Relaxed crystal structures

La2RuZn4 (P4/nmm), relaxed in r2SCAN:
{"group": "P4/nmm", "origin": 2, "cell": {"a": 7.145, "c": 5.46}, "sites": [["La", "2a", 0.75, 0.25, 0], ["La", "2c", 0.25, 0.25, 0.2162], ["Ru", "2b", 0.75, 0.25, 0.5], ["Zn", "8j", 0.0682, 0.0682, 0.6876]]}

La2CoZn4 (P4/nmm), relaxed in r2SCAN:
{"group": "P4/nmm", "origin": 2, "cell": {"a": 7.128, "c": 5.378}, "sites": [["La", "2a", 0.75, 0.25, 0], ["La", "2c", 0.25, 0.25, 0.1945], ["Co", "2b", 0.75, 0.25, 0.5], ["Zn", "8j", 0.0695, 0.0695, 0.6868]]}

La2CoAs4 (Pm), relaxed in r2SCAN:
{"group": "Pm", "cell": {"a": 4.157, "b": 4.065, "c": 9.652, "beta": 91.78}, "sites": [["La", "1b", 0, 0.5, 0.756], ["La", "1a", 0.533, 0, 0.2357], ["Co", "1a", 0.0198, 0, -0.0046], ["As", "1b", 0.023, 0.5, 0.113], ["As", "1a", 0.5108, 0, 0.8853], ["As", "1b", 0.4657, 0.5, 0.5029], ["As", "1a", 0.083, 0, 0.4918]]}

La2FeGe4 (Amm2), relaxed in r2SCAN:
{"group": "Amm2", "cell": {"a": 4.187, "b": 4.367, "c": 17.122}, "sites": [["La", "2a", 0, 0, 0.103], ["La", "2b", 0.5, 0, 0.8903], ["Fe", "2a", 0, 0, 0.3065], ["Ge", "2a", 0, 0, 0.4493], ["Ge", "2b", 0.5, 0, 0.5392], ["Ge", "2a", 0, 0, 0.742], ["Ge", "2b", 0.5, 0, 0.2403]]}

La2FeGe4 (Amm2), relaxed in PBEsol:
{"group": "Amm2", "cell": {"a": 4.239, "b": 4.325, "c": 16.21}, "sites": [["La", "2a", 0, 0, 0.103], ["La", "2b", 0.5, 0, 0.8944], ["Fe", "2a", 0, 0, 0.3023], ["Ge", "2a", 0, 0, 0.4478], ["Ge", "2b", 0.5, 0, 0.5481], ["Ge", "2a", 0, 0, 0.7446], ["Ge", "2b", 0.5, 0, 0.2465]]}

La2CoBi4 (P-4m2), relaxed in r2SCAN:
{"group": "P-4m2", "cell": {"a": 4.603, "c": 9.988}, "sites": [["La", "2g", 0, 0.5, 0.7693], ["Co", "1a", 0, 0, 0], ["Bi", "2g", 0, 0.5, 0.1329], ["Bi", "1c", 0.5, 0.5, 0.5], ["Bi", "1d", 0, 0, 0.5]]}

La2Co4Al (P-6m2), relaxed in r2SCAN:
{"group": "P-6m2", "cell": {"a": 5.256, "c": 10.493}, "sites": [["La", "1a", 0, 0, 0], ["La", "2g", 0, 0, 0.3197], ["La", "1f", "2/3", "1/3", 0.5], ["Al", "2h", "1/3", "2/3", 0.3723], ["Co", "1c", "1/3", "2/3", 0], ["Co", "1e", "2/3", "1/3", 0], ["Co", "6n", 0.5029, 0.4971, 0.1784]]}

La2MgCo4 (Cmmm), relaxed in r2SCAN:
{"group": "Cmmm", "cell": {"a": 3.421, "b": 24.365, "c": 3.424}, "sites": [["Mg", "2a", 0, 0, 0], ["La", "4j", 0, 0.3891, 0.5], ["Co", "4j", 0, 0.2128, 0.5], ["Co", "4i", 0, 0.2899, 0]]}

La2FeSi4 (Amm2), relaxed in r2SCAN:
{"group": "Amm2", "cell": {"a": 4.052, "b": 4.272, "c": 17.088}, "sites": [["La", "2a", 0, 0, 0.103], ["La", "2b", 0.5, 0, 0.8894], ["Fe", "2a", 0, 0, 0.3053], ["Si", "2a", 0, 0, 0.4489], ["Si", "2b", 0.5, 0, 0.5296], ["Si", "2a", 0, 0, 0.7442], ["Si", "2b", 0.5, 0, 0.2421]]}
